Relaxed structures from a DFT study of a Si vacancy near the interface of pseudomorphic Si0.5Ge0.5 on Si(001)

They can include metastable forms and reference structures, such as a clean host or a free molecule. Learned potentials proposed many of the starting structures, and made any amorphous part.

A periodic cell (Ge60Si179, charge -1, net moment 1 μB), relaxed in HSE06:
239
Lattice="12.174 0 0 0 12.174 0 0 0 33.1968" pbc="T T T"
Ge 7.907 0.598 0.701
Si 11.588 1.82 0.681
Si 3.041 3.023 0.737
Si 6.668 4.268 0.676
Ge 10.342 5.473 0.671
Ge 1.832 6.67 0.716
Si 5.463 7.968 0.691
Ge 9.117 9.165 0.709
Ge 0.627 10.311 0.706
Si 4.268 11.573 0.732
Ge 0.02 0.022 2.118
Si 3.652 1.209 2.116
Ge 7.246 2.458 2.119
Ge 10.994 3.632 2.107
Si 2.41 4.819 2.116
Ge 6.067 6.113 2.059
Ge 9.789 7.319 2.139
Si 1.228 8.493 2.129
Si 4.892 9.763 2.102
Si 8.477 10.962 2.136
Si 1.862 0.618 3.516
Si 5.438 1.797 3.527
Ge 9.126 3.046 3.533
Si 0.625 4.266 3.527
Ge 4.22 5.482 3.51
Ge 7.896 6.732 3.53
Si 11.643 7.875 3.529
Ge 3.055 9.147 3.515
Si 6.677 10.365 3.518
Ge 10.316 11.553 3.521
Si 6.075 0.002 4.904
Ge 1.229 2.435 4.942
Si 0.029 6.066 4.909
Si 3.64 7.31 4.922
Si 7.278 8.562 4.902
Ge 10.993 9.691 4.919
Si 2.456 11.004 4.902
Ge 9.721 1.212 5.002
Ge 4.858 3.63 4.954
Ge 8.499 4.883 4.975
Si 7.841 0.618 6.335
Ge 5.47 7.91 6.308
Ge 9.115 9.075 6.328
Ge 0.642 10.424 6.347
Si 4.252 11.599 6.269
Si 11.586 1.82 6.372
Si 3.034 3.06 6.378
Si 6.685 4.235 6.36
Ge 10.396 5.477 6.369
Ge 1.843 6.664 6.35
Ge 3.655 1.21 7.744
Si 7.254 2.431 7.709
Si 10.989 3.612 7.734
Ge 4.85 9.798 7.705
Ge 8.549 10.975 7.715
Si 0.002 0.051 7.789
Si 2.47 4.842 7.782
Ge 6.086 6.061 7.779
Si 9.711 7.273 7.787
Ge 1.19 8.537 7.773
Si 5.502 1.805 9.137
Ge 9.138 2.958 9.082
Si 10.355 11.617 9.132
Si 1.817 0.623 9.166
Ge 0.614 4.239 9.178
Si 4.268 5.41 9.189
Si 7.919 6.697 9.172
Ge 11.497 7.94 9.224
Ge 3.046 9.159 9.198
Ge 6.682 10.438 9.162
Si 4.849 3.561 10.543
Ge 8.505 4.817 10.522
Ge 9.391 1.063 10.627
Si 1.198 2.392 10.589
Si 0.016 6.093 10.578
Ge 3.68 7.252 10.592
Ge 7.323 8.561 10.573
Si 10.891 9.842 10.56
Si 2.47 11.03 10.552
Ge 6.453 0.194 10.654
Ge 11.435 1.792 11.915
Ge 0.603 10.418 11.932
Ge 4.385 11.622 11.895
Si 3.033 3.003 11.956
Ge 6.763 3.896 11.982
Ge 10.318 5.578 11.957
Si 1.823 6.636 11.97
Si 5.544 7.802 11.975
Si 9.032 9.513 11.983
Si 3.682 1.215 13.343
Ge 9.629 7.527 13.331
Ge 1.217 8.509 13.323
Ge 4.934 9.699 13.322
Si 12.121 0.029 13.382
Si 7.496 1.902 13.393
Ge 10.915 3.68 13.395
Si 2.436 4.825 13.35
Ge 6.121 5.904 13.377
Si 8.409 11.496 13.373
Ge 1.828 0.617 14.719
Si 0.623 4.268 14.736
Ge 5.517 1.778 14.78
Si 9.085 3.001 14.771
Si 4.233 5.419 14.771
Si 7.912 6.667 14.761
Ge 11.524 7.981 14.78
Ge 3.081 9.081 14.769
Ge 6.75 10.433 14.765
Si 10.32 11.616 14.765
Si 8.514 4.849 16.129
Ge 9.768 1.243 16.223
Ge 1.23 2.469 16.179
Si 4.892 3.649 16.158
Ge -0.001 6.078 16.159
Si 3.668 7.238 16.163
Ge 7.318 8.505 16.164
Si 10.918 9.812 16.17
Ge 2.435 10.949 16.186
Si 6.043 12.155 16.25
Si 6.7 4.275 17.523
Si 10.32 5.443 17.533
Si 1.849 6.695 17.55
Si 5.454 7.901 17.546
Si 7.887 0.6 17.571
Si 11.594 1.844 17.613
Si 3.094 3.051 17.555
Si 9.151 9.138 17.562
Si 0.567 10.36 17.554
Si 4.253 11.558 17.61
Si 0.007 0.002 18.942
Si 3.652 1.226 18.938
Si 7.299 2.447 18.906
Si 10.955 3.664 18.939
Si 2.451 4.871 18.914
Si 6.091 6.087 18.906
Si 9.747 7.29 18.896
Si 1.209 8.523 18.899
Si 4.856 9.717 18.93
Si 8.513 10.953 18.925
Si 1.829 0.613 20.297
Si 5.483 1.837 20.283
Si 9.122 3.044 20.28
Si 0.619 4.27 20.279
Si 4.27 5.482 20.278
Si 7.918 6.698 20.265
Si 11.568 7.897 20.267
Si 3.026 9.127 20.281
Si 6.69 10.335 20.281
Si 10.342 11.566 20.283
Si 9.732 1.218 21.642
Si 1.213 2.441 21.644
Si 4.87 3.658 21.645
Si 8.52 4.874 21.635
Si 0.008 6.088 21.643
Si 3.649 7.304 21.639
Si 7.307 8.515 21.639
Si 10.956 9.73 21.628
Si 2.436 10.956 21.646
Si 6.087 12.172 21.633
Si 7.91 0.605 22.999
Si 11.559 1.829 23
Si 3.042 3.048 23
Si 6.697 4.266 23.001
Si 10.349 5.478 22.996
Si 1.829 6.696 23.005
Si 5.478 7.912 22.997
Si 9.134 9.126 22.997
Si 0.604 10.346 22.996
Si 4.264 11.566 22.999
Si 12.169 0 24.356
Si 3.651 1.219 24.356
Si 7.304 2.434 24.357
Si 10.954 3.654 24.361
Si 2.434 4.87 24.364
Si 6.086 6.088 24.362
Si 9.741 7.302 24.36
Si 1.216 8.524 24.36
Si 4.873 9.739 24.357
Si 8.523 10.953 24.357
Si 1.824 0.612 25.714
Si 5.478 1.826 25.716
Si 9.129 3.041 25.72
Si 0.606 4.264 25.721
Si 4.261 5.477 25.721
Si 7.915 6.694 25.72
Si 11.565 7.914 25.721
Si 3.044 9.133 25.715
Si 6.697 10.344 25.718
Si 10.345 11.565 25.72
Si 6.086 -0.001 27.074
Si 9.738 1.216 27.082
Si 1.217 2.438 27.077
Si 4.871 3.65 27.079
Si 8.52 4.866 27.081
Si 12.172 6.09 27.084
Si 3.649 7.305 27.075
Si 7.304 8.52 27.079
Si 10.954 9.741 27.082
Si 2.436 10.961 27.072
Si 7.908 0.608 28.438
Si 11.568 1.827 28.439
Si 3.044 3.046 28.438
Si 6.695 4.255 28.443
Si 10.346 5.477 28.442
Si 1.826 6.701 28.441
Si 5.475 7.907 28.432
Si 9.126 9.133 28.442
Si 0.612 10.354 28.433
Si 4.26 11.567 28.433
Si 0.012 0.004 29.799
Si 3.65 1.218 29.796
Si 7.298 2.427 29.806
Si 10.959 3.65 29.802
Si 2.439 4.874 29.798
Si 6.079 6.082 29.796
Si 9.729 7.303 29.799
Si 1.218 8.533 29.796
Si 4.869 9.735 29.785
Si 8.518 10.962 29.802
Si 11.56 7.92 31.144
Si 10.356 11.575 31.149
Si 1.837 0.606 31.171
Si 5.464 1.827 31.168
Si 9.129 3.037 31.158
Si 0.619 4.253 31.155
Si 4.26 5.479 31.17
Si 7.897 6.696 31.158
Si 3.05 9.135 31.155
Si 6.684 10.349 31.152
Si 9.766 1.222 32.521
Si 1.236 2.435 32.533
Si 4.843 3.647 32.539
Si 8.482 4.855 32.505
Si 0.004 6.091 32.483
Si 3.669 7.32 32.52
Si 7.278 8.523 32.513
Si 10.956 9.747 32.497
Si 2.475 10.958 32.53
Si 6.056 12.164 32.516

A periodic cell (Ge60Si179, charge -2), relaxed in HSE06:
239
Lattice="12.174 0 0 0 12.174 0 0 0 33.1968" pbc="T T T"
Ge 7.906 0.6 0.706
Si 11.588 1.821 0.687
Si 3.043 3.026 0.745
Si 6.669 4.271 0.684
Ge 10.34 5.476 0.679
Ge 1.832 6.672 0.726
Si 5.466 7.968 0.697
Ge 9.116 9.164 0.716
Ge 0.626 10.312 0.714
Si 4.269 11.575 0.738
Ge 0.02 0.023 2.127
Si 3.654 1.212 2.124
Ge 7.247 2.46 2.126
Ge 10.991 3.632 2.113
Si 2.416 4.823 2.128
Ge 6.071 6.115 2.071
Si 1.225 8.494 2.141
Si 4.896 9.765 2.107
Si 8.478 10.964 2.143
Ge 9.785 7.319 2.151
Si 1.864 0.62 3.523
Si 5.44 1.797 3.537
Ge 9.124 3.047 3.545
Si 0.623 4.268 3.53
Ge 4.228 5.483 3.528
Si 11.636 7.88 3.545
Ge 3.059 9.148 3.518
Si 6.68 10.368 3.528
Ge 10.314 11.556 3.532
Ge 7.895 6.735 3.552
Si 6.08 0.004 4.917
Ge 1.224 2.44 4.947
Si 0.023 6.063 4.918
Si 3.648 7.319 4.935
Si 7.281 8.571 4.922
Ge 10.985 9.698 4.938
Si 2.465 11.003 4.905
Ge 9.717 1.213 5.016
Ge 4.867 3.626 4.972
Ge 8.496 4.879 4.995
Ge 1.843 6.666 6.348
Ge 5.473 7.929 6.333
Ge 0.651 10.427 6.347
Si 4.255 11.599 6.279
Si 7.841 0.621 6.356
Si 11.584 1.824 6.38
Si 3.03 3.06 6.381
Si 6.693 4.217 6.393
Ge 10.395 5.468 6.388
Ge 9.106 9.101 6.363
Ge 3.656 1.215 7.745
Ge 4.875 9.824 7.745
Si 0.009 0.05 7.785
Si 7.26 2.413 7.759
Si 10.974 3.599 7.763
Si 2.47 4.848 7.78
Ge 6.088 6.063 7.784
Si 9.71 7.277 7.791
Ge 1.192 8.536 7.771
Ge 8.545 11.002 7.771
Ge 9.156 2.896 9.149
Si 1.818 0.626 9.159
Si 5.483 1.781 9.162
Ge 0.622 4.237 9.178
Si 4.265 5.419 9.189
Si 7.919 6.7 9.177
Ge 11.5 7.936 9.225
Ge 3.041 9.166 9.198
Ge 6.673 10.514 9.243
Si 10.383 11.647 9.152
Si 4.863 3.576 10.535
Ge 8.518 4.813 10.519
Si 10.876 9.835 10.55
Si 1.256 2.409 10.588
Si 0.02 6.09 10.578
Ge 3.675 7.259 10.591
Ge 7.309 8.569 10.573
Si 2.408 11.017 10.552
Ge 6.388 0.258 10.805
Ge 9.451 1.012 10.758
Ge 11.517 1.802 11.888
Ge 0.565 10.407 11.934
Ge 4.299 11.614 11.871
Si 3.067 3.016 11.957
Ge 6.768 3.911 11.973
Ge 10.328 5.567 11.958
Si 1.823 6.638 11.969
Si 5.533 7.814 11.977
Si 9.028 9.499 11.974
Si 3.662 1.208 13.344
Si 7.458 1.847 13.295
Si 2.436 4.827 13.349
Ge 9.632 7.519 13.32
Ge 1.216 8.509 13.322
Ge 4.922 9.721 13.31
Si 8.45 11.527 13.3
Si 12.137 0.037 13.381
Ge 10.925 3.659 13.382
Ge 6.116 5.913 13.367
Ge 1.827 0.617 14.727
Ge 5.519 1.775 14.748
Si 9.054 2.966 14.707
Si 0.618 4.267 14.732
Ge 6.777 10.459 14.713
Si 10.325 11.61 14.742
Si 4.233 5.421 14.767
Si 7.911 6.664 14.752
Ge 11.524 7.975 14.775
Ge 3.086 9.078 14.765
Si 4.889 3.638 16.139
Si 8.514 4.823 16.09
Ge 7.315 8.522 16.132
Ge 9.758 1.241 16.193
Ge 1.223 2.469 16.178
Ge -0.001 6.075 16.155
Si 3.667 7.237 16.161
Si 10.922 9.814 16.157
Ge 2.44 10.946 16.185
Si 6.047 12.153 16.223
Si 3.094 3.049 17.545
Si 6.702 4.268 17.5
Si 10.31 5.432 17.512
Si 1.848 6.693 17.547
Si 5.461 7.904 17.529
Si 9.148 9.138 17.542
Si 0.569 10.357 17.547
Si 7.886 0.597 17.552
Si 11.579 1.842 17.598
Si 4.264 11.556 17.597
Si 0.003 0.002 18.929
Si 3.655 1.222 18.926
Si 7.299 2.443 18.891
Si 10.949 3.661 18.928
Si 2.452 4.866 18.908
Si 6.095 6.084 18.886
Si 9.742 7.286 18.875
Si 1.208 8.522 18.894
Si 4.86 9.714 18.92
Si 8.513 10.951 18.91
Si 1.828 0.611 20.284
Si 5.484 1.835 20.273
Si 9.118 3.042 20.271
Si 0.616 4.266 20.269
Si 4.274 5.48 20.266
Si 7.917 6.695 20.252
Si 11.563 7.893 20.254
Si 3.029 9.126 20.272
Si 6.693 10.333 20.272
Si 10.339 11.563 20.273
Si 9.731 1.216 21.633
Si 1.212 2.438 21.635
Si 4.872 3.657 21.635
Si 8.519 4.873 21.627
Si 0.006 6.086 21.634
Si 3.651 7.301 21.63
Si 7.308 8.512 21.63
Si 10.954 9.727 21.618
Si 2.436 10.955 21.636
Si 6.088 12.171 21.625
Si 7.909 0.603 22.994
Si 11.559 1.827 22.993
Si 3.042 3.047 22.991
Si 6.697 4.265 22.995
Si 10.348 5.476 22.989
Si 1.829 6.695 22.996
Si 5.478 7.91 22.99
Si 9.133 9.123 22.99
Si 0.603 10.343 22.987
Si 4.263 11.565 22.991
Si 3.651 1.219 24.35
Si 7.304 2.433 24.353
Si 10.953 3.652 24.356
Si 2.433 4.868 24.357
Si 6.085 6.087 24.358
Si 9.741 7.3 24.355
Si 1.217 8.522 24.354
Si 4.872 9.738 24.351
Si 8.522 10.951 24.353
Si 12.169 12.171 24.35
Si 1.823 0.611 25.709
Si 5.477 1.826 25.712
Si 9.129 3.04 25.717
Si 0.606 4.263 25.717
Si 4.26 5.476 25.717
Si 7.914 6.693 25.717
Si 11.565 7.913 25.718
Si 3.044 9.132 25.711
Si 6.696 10.344 25.714
Si 10.345 11.564 25.716
Si 9.739 1.216 27.081
Si 1.217 2.437 27.075
Si 4.87 3.649 27.077
Si 8.52 4.865 27.08
Si 12.173 6.089 27.081
Si 3.648 7.305 27.072
Si 7.304 8.519 27.077
Si 10.955 9.74 27.08
Si 2.435 10.96 27.07
Si 6.086 12.172 27.072
Si 7.907 0.608 28.438
Si 11.568 1.826 28.439
Si 3.044 3.046 28.438
Si 6.695 4.255 28.443
Si 10.346 5.476 28.441
Si 1.826 6.701 28.441
Si 5.474 7.907 28.431
Si 9.126 9.132 28.442
Si 0.612 10.354 28.433
Si 4.259 11.567 28.433
Si 0.013 0.004 29.801
Si 3.65 1.218 29.799
Si 7.298 2.427 29.807
Si 10.959 3.65 29.803
Si 2.439 4.874 29.8
Si 6.078 6.082 29.798
Si 9.73 7.302 29.8
Si 1.219 8.533 29.798
Si 4.868 9.735 29.786
Si 8.518 10.961 29.803
Si 11.561 7.92 31.148
Si 1.837 0.607 31.176
Si 5.464 1.829 31.171
Si 9.129 3.037 31.161
Si 0.619 4.254 31.16
Si 4.259 5.481 31.174
Si 7.897 6.696 31.159
Si 3.05 9.136 31.159
Si 6.684 10.349 31.155
Si 10.356 11.574 31.152
Si 9.766 1.222 32.524
Si 1.237 2.437 32.54
Si 4.844 3.649 32.544
Si 8.482 4.856 32.509
Si 0.004 6.091 32.49
Si 3.669 7.322 32.526
Si 7.279 8.524 32.517
Si 10.955 9.747 32.503
Si 2.474 10.958 32.536
Si 6.056 12.165 32.52

A periodic cell (Ge60Si179, charge -3, net moment 1 μB), relaxed in HSE06:
239
Lattice="12.174 0 0 0 12.174 0 0 0 33.1968" pbc="T T T"
Ge 7.907 0.599 0.705
Si 11.587 1.82 0.685
Si 3.042 3.025 0.744
Si 6.668 4.27 0.683
Ge 10.339 5.475 0.677
Ge 1.831 6.671 0.726
Si 5.465 7.969 0.697
Ge 9.116 9.164 0.715
Ge 0.626 10.311 0.713
Si 4.268 11.575 0.738
Ge 0.02 0.022 2.126
Si 3.653 1.211 2.123
Ge 7.245 2.459 2.125
Ge 10.991 3.632 2.112
Si 2.414 4.821 2.128
Ge 6.07 6.115 2.07
Si 1.224 8.494 2.141
Si 4.896 9.765 2.107
Si 8.477 10.963 2.143
Ge 9.784 7.319 2.15
Si 1.863 0.619 3.523
Si 5.439 1.796 3.537
Ge 9.123 3.046 3.544
Si 0.623 4.267 3.53
Ge 4.227 5.483 3.527
Si 11.636 7.879 3.544
Ge 3.058 9.148 3.518
Si 6.679 10.367 3.528
Ge 10.314 11.556 3.531
Ge 7.895 6.734 3.552
Si 6.079 0.003 4.916
Ge 1.223 2.438 4.946
Si 0.022 6.062 4.917
Si 3.647 7.317 4.934
Si 7.281 8.57 4.921
Ge 10.984 9.697 4.937
Si 2.464 11.003 4.905
Ge 9.716 1.212 5.016
Ge 4.866 3.625 4.972
Ge 8.495 4.878 4.994
Ge 1.842 6.665 6.347
Ge 5.472 7.927 6.332
Ge 0.65 10.426 6.347
Si 4.255 11.599 6.278
Si 7.84 0.62 6.356
Si 11.584 1.824 6.38
Si 3.03 3.059 6.38
Si 6.692 4.216 6.393
Ge 10.395 5.468 6.388
Ge 9.106 9.101 6.363
Ge 3.656 1.215 7.745
Ge 4.873 9.823 7.743
Si 0.008 0.049 7.786
Si 7.26 2.411 7.759
Si 10.974 3.599 7.762
Si 2.469 4.846 7.779
Ge 6.088 6.062 7.784
Si 9.709 7.276 7.791
Ge 1.191 8.534 7.771
Ge 8.545 11.002 7.771
Ge 9.157 2.896 9.147
Si 1.819 0.625 9.159
Si 5.484 1.779 9.163
Ge 0.622 4.236 9.178
Si 4.265 5.417 9.188
Si 7.919 6.699 9.178
Ge 11.5 7.935 9.224
Ge 3.04 9.164 9.197
Ge 6.672 10.512 9.242
Si 10.382 11.647 9.154
Si 4.864 3.574 10.535
Ge 8.519 4.811 10.518
Si 10.875 9.834 10.55
Si 1.257 2.407 10.588
Si 0.02 6.089 10.578
Ge 3.675 7.257 10.591
Ge 7.309 8.568 10.573
Si 2.408 11.015 10.552
Ge 6.388 0.253 10.804
Ge 9.45 1.015 10.759
Ge 11.518 1.802 11.888
Ge 0.564 10.406 11.933
Ge 4.299 11.61 11.87
Si 3.068 3.015 11.956
Ge 6.77 3.909 11.973
Ge 10.328 5.566 11.957
Si 1.823 6.636 11.969
Si 5.534 7.812 11.977
Si 9.028 9.499 11.974
Si 3.664 1.206 13.342
Si 7.462 1.847 13.297
Si 2.437 4.825 13.349
Ge 9.632 7.518 13.32
Ge 1.217 8.508 13.321
Ge 4.921 9.718 13.311
Si 8.448 11.524 13.302
Si 12.138 0.036 13.381
Ge 10.927 3.658 13.382
Ge 6.117 5.911 13.366
Ge 1.829 0.616 14.726
Ge 5.522 1.774 14.748
Si 9.057 2.966 14.708
Si 0.62 4.267 14.732
Ge 6.777 10.456 14.713
Si 10.326 11.61 14.741
Si 4.234 5.419 14.766
Si 7.912 6.663 14.751
Ge 11.524 7.974 14.775
Ge 3.086 9.077 14.765
Si 4.89 3.637 16.139
Si 8.515 4.822 16.09
Ge 7.316 8.52 16.132
Ge 9.76 1.24 16.193
Ge 1.225 2.467 16.177
Ge 0.001 6.074 16.155
Si 3.668 7.235 16.16
Si 10.923 9.813 16.156
Ge 2.441 10.945 16.185
Si 6.048 12.152 16.223
Si 3.095 3.048 17.545
Si 6.703 4.267 17.5
Si 10.312 5.431 17.513
Si 1.85 6.692 17.547
Si 5.462 7.903 17.529
Si 9.149 9.137 17.541
Si 0.569 10.357 17.547
Si 7.887 0.596 17.551
Si 11.581 1.841 17.598
Si 4.266 11.555 17.597
Si 0.004 0.001 18.929
Si 3.656 1.221 18.925
Si 7.3 2.442 18.89
Si 10.951 3.66 18.928
Si 2.453 4.865 18.907
Si 6.096 6.082 18.885
Si 9.743 7.285 18.875
Si 1.21 8.521 18.893
Si 4.861 9.713 18.92
Si 8.514 10.95 18.91
Si 1.83 0.61 20.283
Si 5.486 1.834 20.272
Si 9.12 3.041 20.271
Si 0.617 4.266 20.269
Si 4.275 5.48 20.265
Si 7.919 6.694 20.252
Si 11.564 7.892 20.253
Si 3.03 9.125 20.272
Si 6.694 10.332 20.271
Si 10.341 11.562 20.273
Si 9.732 1.215 21.633
Si 1.213 2.437 21.635
Si 4.873 3.656 21.634
Si 8.52 4.872 21.626
Si 0.007 6.085 21.634
Si 3.652 7.3 21.629
Si 7.309 8.511 21.63
Si 10.955 9.725 21.618
Si 2.437 10.954 21.636
Si 6.089 12.17 21.624
Si 7.91 0.602 22.993
Si 11.56 1.826 22.992
Si 3.043 3.046 22.991
Si 6.698 4.264 22.994
Si 10.349 5.475 22.989
Si 1.83 6.694 22.996
Si 5.479 7.91 22.99
Si 9.134 9.122 22.99
Si 0.604 10.342 22.986
Si 4.265 11.565 22.991
Si 3.652 1.218 24.349
Si 12.17 12.17 24.349
Si 7.304 2.433 24.352
Si 10.954 3.651 24.355
Si 2.434 4.867 24.356
Si 6.086 6.086 24.357
Si 9.742 7.299 24.354
Si 1.218 8.521 24.353
Si 4.873 9.737 24.35
Si 8.523 10.95 24.352
Si 1.824 0.61 25.709
Si 5.478 1.825 25.712
Si 9.129 3.04 25.717
Si 0.607 4.263 25.716
Si 4.26 5.475 25.716
Si 7.915 6.692 25.717
Si 11.566 7.913 25.717
Si 3.045 9.132 25.71
Si 6.697 10.343 25.714
Si 10.346 11.563 25.716
Si 9.739 1.215 27.079
Si 1.217 2.436 27.074
Si 4.87 3.648 27.077
Si 8.52 4.864 27.079
Si -0.001 6.088 27.08
Si 3.648 7.304 27.072
Si 7.304 8.518 27.077
Si 10.955 9.739 27.079
Si 2.436 10.959 27.069
Si 6.086 12.172 27.072
Si 7.908 0.607 28.436
Si 11.568 1.826 28.438
Si 3.044 3.045 28.437
Si 6.695 4.254 28.442
Si 10.346 5.475 28.44
Si 1.826 6.7 28.44
Si 5.474 7.906 28.432
Si 9.127 9.131 28.441
Si 0.612 10.354 28.433
Si 4.259 11.567 28.433
Si 0.012 0.004 29.801
Si 3.65 1.217 29.799
Si 7.297 2.426 29.806
Si 10.958 3.649 29.802
Si 2.438 4.874 29.8
Si 6.078 6.081 29.798
Si 9.73 7.301 29.799
Si 1.219 8.533 29.798
Si 4.868 9.735 29.786
Si 8.518 10.96 29.802
Si 11.561 7.919 31.147
Si 1.837 0.607 31.176
Si 5.464 1.828 31.171
Si 9.129 3.037 31.16
Si 0.618 4.253 31.159
Si 4.259 5.48 31.174
Si 7.897 6.696 31.16
Si 3.05 9.136 31.16
Si 6.684 10.349 31.154
Si 10.355 11.574 31.152
Si 9.766 1.221 32.523
Si 1.236 2.436 32.539
Si 4.843 3.648 32.544
Si 8.48 4.855 32.508
Si 0.004 6.091 32.489
Si 3.669 7.321 32.526
Si 7.278 8.523 32.516
Si 10.955 9.746 32.501
Si 2.474 10.958 32.535
Si 6.055 12.164 32.519
